Relaxed point defects in MgHg2S3 (Imm2)

Each is one defect in a periodic cell, named by the atoms that it adds and removes. Nearby atoms may have rearranged, and its site needn't be the most stable one. Unless it was free, the lattice is the bulk crystal's, which may come from another functional.

One interstitial Ni atom (Hg16Mg8NiS24, charge +3, atomic moments summing to 2.5 μB), relaxed in HSE06:
49
Lattice="8.251 0 -5.7812 -8.251 0 -5.7812 0 12.3126 0" pbc="T T T"
S 0.211 10.289 -10.288
S 0.011 1.99 -10.105
S 0.016 6.09 -9.968
Mg -2.045 6.147 -8.685
Mg 2.076 6.17 -8.682
Hg -2.03 2.192 -8.632
Hg 2.056 2.165 -8.627
Hg -2.348 10.375 -8.397
Hg 2.066 10.333 -8.321
S -1.981 8.164 -7.307
S -2.037 4.239 -7.195
S 2.064 4.235 -7.207
S 6.155 4.238 -7.197
S -6.191 4.262 -7.18
S 2.064 8.12 -7.229
S -6.187 8.393 -7.151
S -2.022 0.107 -7.1
S 2.066 0.11 -7.055
S 6.156 0.107 -7.107
S -6.188 12.086 -7.018
Mg -4.052 0.094 -5.781
Mg 0.008 0.057 -5.767
Mg 4.128 0.051 -5.775
Mg 8.177 0.09 -5.777
Hg 8.206 4.042 -5.763
Hg -4.097 4.056 -5.758
Ni -6.188 10.184 -5.778
Hg 0.015 4.132 -5.723
Hg 4.101 4.128 -5.714
Hg -3.888 7.977 -5.746
Hg 0.025 8.041 -5.72
Hg 4.093 8.038 -5.719
Hg 8.013 7.964 -5.729
S -4.341 10.294 -4.512
S -0.083 10.313 -4.456
S 4.227 10.31 -4.458
S -4.146 1.996 -4.329
S -0.034 1.998 -4.312
S 4.154 1.99 -4.311
S -4.118 6.105 -4.19
S 0.042 6.148 -4.115
S 4.104 6.147 -4.11
Hg 2.073 10.405 -3.269
Hg 2.059 2.483 -3.101
Hg -2.112 2.193 -2.856
Mg -2.057 6.147 -2.906
Mg 2.072 6.26 -2.783
Hg -1.742 10.361 -2.598
S -2.136 8.156 -1.517

One interstitial Ni atom (Hg16Mg8NiS24, charge +2, atomic moments summing to 1.8 μB), relaxed in HSE06:
49
Lattice="8.251 0 -5.7812 -8.251 0 -5.7812 0 12.3126 0" pbc="T T T"
S -0.038 1.868 -10.087
S -0.009 10.481 -10.063
S 0.001 6.156 -9.92
Hg 2.2 2.226 -8.786
Hg 2.226 10.042 -8.81
Hg -2.274 2.273 -8.731
Hg -2.232 10.069 -8.729
Ni 0.084 0.029 -8.635
Mg -2.085 6.158 -8.647
Mg 2.086 6.153 -8.642
S -1.863 0.012 -7.27
S -6.165 4.163 -7.204
S -2.048 4.203 -7.214
S 2.036 4.172 -7.247
S 6.15 4.17 -7.219
S -2.036 8.117 -7.224
S 2.049 8.13 -7.241
S -6.165 8.154 -7.208
S 6.15 8.154 -7.208
S 1.969 12.297 -7.2
S -6.121 0.007 -7.084
S 6.146 12.31 -7.091
Mg -4.006 0.004 -5.886
Mg 4.071 12.306 -5.831
Hg 0.006 4.122 -5.696
Hg -4.104 4.17 -5.702
Hg 4.071 4.172 -5.735
Hg -4.093 8.134 -5.729
Hg 0.012 8.189 -5.699
Hg 4.077 8.15 -5.71
Mg 0.022 12.31 -5.648
S -4.038 1.957 -4.426
S 4.022 1.974 -4.418
S 4.04 10.341 -4.399
S -4.02 10.351 -4.442
S -0.012 1.999 -4.318
S 0 10.31 -4.319
S -4.111 6.161 -4.154
S 0.013 6.157 -4.17
S 4.114 6.153 -4.165
Mg -2.048 6.164 -2.861
Hg -2.057 2.03 -2.812
Hg 2.016 2.033 -2.819
Mg 2.065 6.156 -2.849
Hg -2.046 10.281 -2.819
Hg 2.025 10.294 -2.812
Mg 0.005 0.006 -0.127
Hg -0.015 4.327 -0.094
Hg -0.01 7.97 -0.099

One interstitial Ni atom (Hg16Mg8NiS24, charge +1, atomic moments summing to 1 μB), loosely relaxed in HSE06:
49
Lattice="8.251 0 -5.7812 -8.251 0 -5.7812 0 12.3126 0" pbc="T T T"
Mg 0.002 0.017 -11.539
Hg -0.004 4.08 -11.484
Hg 0.034 8.19 -11.481
S -0.068 10.331 -10.159
S -0.012 1.965 -10.095
S 0.004 6.157 -10.001
Mg -2.048 6.159 -8.693
Mg 2.058 6.183 -8.658
Hg -2.103 2.024 -8.633
Hg 2.048 2.05 -8.615
Hg -2.113 10.332 -8.615
Hg 1.913 10.276 -8.569
S -2.014 4.188 -7.255
S 2.079 4.191 -7.252
S -2.034 8.143 -7.278
S 6.181 4.124 -7.177
S -6.187 4.198 -7.198
S 1.966 8.13 -7.201
S -2.083 0.008 -7.054
S 2.046 0.011 -7.086
S -6.181 0.005 -7.045
S 6.173 0.066 -7.039
Hg -4.202 8.106 -6.079
Mg -0.003 0.012 -5.78
Hg -4.069 4.025 -5.843
Hg 0.045 4.056 -5.751
Hg 4.06 8.146 -5.754
Mg 4.09 12.302 -5.761
Hg 4.094 4.101 -5.707
Mg -4.123 12.298 -5.73
Hg -0.076 8.09 -5.639
S 0.01 10.321 -4.391
S 4.124 10.304 -4.378
S -4.133 1.993 -4.34
S 0.015 1.958 -4.323
S 4.092 1.961 -4.328
S -4.215 10.282 -4.308
S 0 6.067 -4.167
S 4.13 6.146 -4.185
S -4.103 6.22 -4.158
Ni -3.528 8.388 -3.445
Hg -2.065 2.078 -2.879
Mg 2.069 6.126 -2.9
Hg 2.082 10.404 -2.908
Hg 2.058 2.055 -2.794
Mg -2.027 6.035 -2.842
Hg -1.895 10.483 -2.806
S 1.951 8.169 -1.571
S -2.161 8.113 -1.546

One interstitial Ni atom (Hg16Mg8NiS24), relaxed in HSE06:
49
Lattice="8.251 0 -5.7812 -8.251 0 -5.7812 0 12.3126 0" pbc="T T T"
Hg 0.019 4.284 -11.532
S -0.086 10.491 -10.402
S 0.029 2.096 -10.2
S 0.041 6.285 -9.985
Hg 2.054 1.63 -8.722
Hg -2.008 2.222 -8.707
Mg -2.003 6.188 -8.653
Mg 2.068 6.108 -8.607
Hg -1.931 10.389 -8.564
Hg 2.063 9.722 -8.42
S 2.066 4.022 -7.361
S -2.004 8.201 -7.282
S -1.923 0.162 -7.168
S 6.065 0.163 -7.165
S -2.034 4.25 -7.19
S 6.161 4.252 -7.19
S -6.181 12.234 -7.006
S 2.07 12.188 -6.993
S 2.056 7.857 -6.886
Mg -3.99 0.193 -5.922
Hg 0.115 4.122 -5.796
Hg 4.009 4.126 -5.788
Hg -4.139 8.262 -5.842
Mg 0.035 0.054 -5.719
Mg 4.105 0.056 -5.72
Hg -4.142 4.273 -5.742
Hg -0.143 8.199 -5.554
Hg 4.255 8.195 -5.568
Ni -6.183 10.814 -4.763
S -4.032 10.484 -4.635
S -4.156 2.085 -4.415
S 0.004 2.031 -4.3
S 4.119 2.03 -4.298
S -0.083 10.385 -4.288
S 4.208 10.382 -4.294
S -0.04 6.098 -4.151
S 4.177 6.102 -4.15
S -4.154 6.281 -4.203
Hg -2.123 2.224 -2.924
Mg 2.068 6.141 -2.923
Mg -2.11 6.189 -2.871
Hg 2.062 10.281 -2.935
Hg 2.058 2.024 -2.803
Hg -2.217 10.394 -2.786
S 2.068 4.191 -1.469
S 2.058 8.13 -1.545
S -2.122 8.205 -1.503
Mg -0.12 0.193 -0.135
Hg 0.001 8.276 -0.054

One interstitial Ni atom (Hg16Mg8NiS24, charge +4, atomic moments summing to 3.2 μB), relaxed in HSE06:
49
Lattice="8.251 0 -5.7812 -8.251 0 -5.7812 0 12.3126 0" pbc="T T T"
S 0.198 10.288 -10.27
S 0.034 2.003 -10.083
S -0.03 6.084 -9.956
Mg -2.089 6.169 -8.673
Mg 2.024 6.191 -8.67
Hg -2.017 2.191 -8.62
Hg 2.085 2.172 -8.58
Hg -2.409 10.378 -8.377
Hg 2.054 10.343 -8.338
S -2.008 8.177 -7.286
S 6.092 8.178 -7.277
S -2.065 4.232 -7.183
S 2.031 4.238 -7.184
S 6.129 4.24 -7.201
S -6.215 4.259 -7.162
S 2.035 8.14 -7.216
S -2.024 0.111 -7.095
S 6.16 0.117 -7.081
S -6.211 8.392 -7.129
S 2.069 0.111 -7.043
S -6.189 12.096 -7.003
Mg 0.006 0.029 -5.766
Mg 4.124 0.042 -5.757
Mg -4.055 0.086 -5.768
Mg 8.187 0.09 -5.76
Ni -6.195 10.189 -5.753
Hg 8.163 4.043 -5.736
Hg -4.126 4.064 -5.714
Hg -0.028 4.131 -5.681
Hg 4.083 4.148 -5.691
Hg -3.919 7.97 -5.736
Hg 4.065 8.048 -5.727
Hg 7.994 7.98 -5.71
Hg 0.002 8.053 -5.716
S -4.34 10.286 -4.493
S -0.106 10.302 -4.435
S 4.202 10.303 -4.443
S -4.135 1.997 -4.304
S -0.016 1.983 -4.307
S 4.16 2.007 -4.311
S -4.162 6.101 -4.168
S 0.005 6.15 -4.106
S 4.062 6.157 -4.103
Hg 2.05 10.391 -3.232
Hg 2.073 2.497 -3.082
Mg -2.095 6.182 -2.898
Hg -2.076 2.181 -2.834
Mg 2.033 6.275 -2.772
Hg -1.745 10.375 -2.579
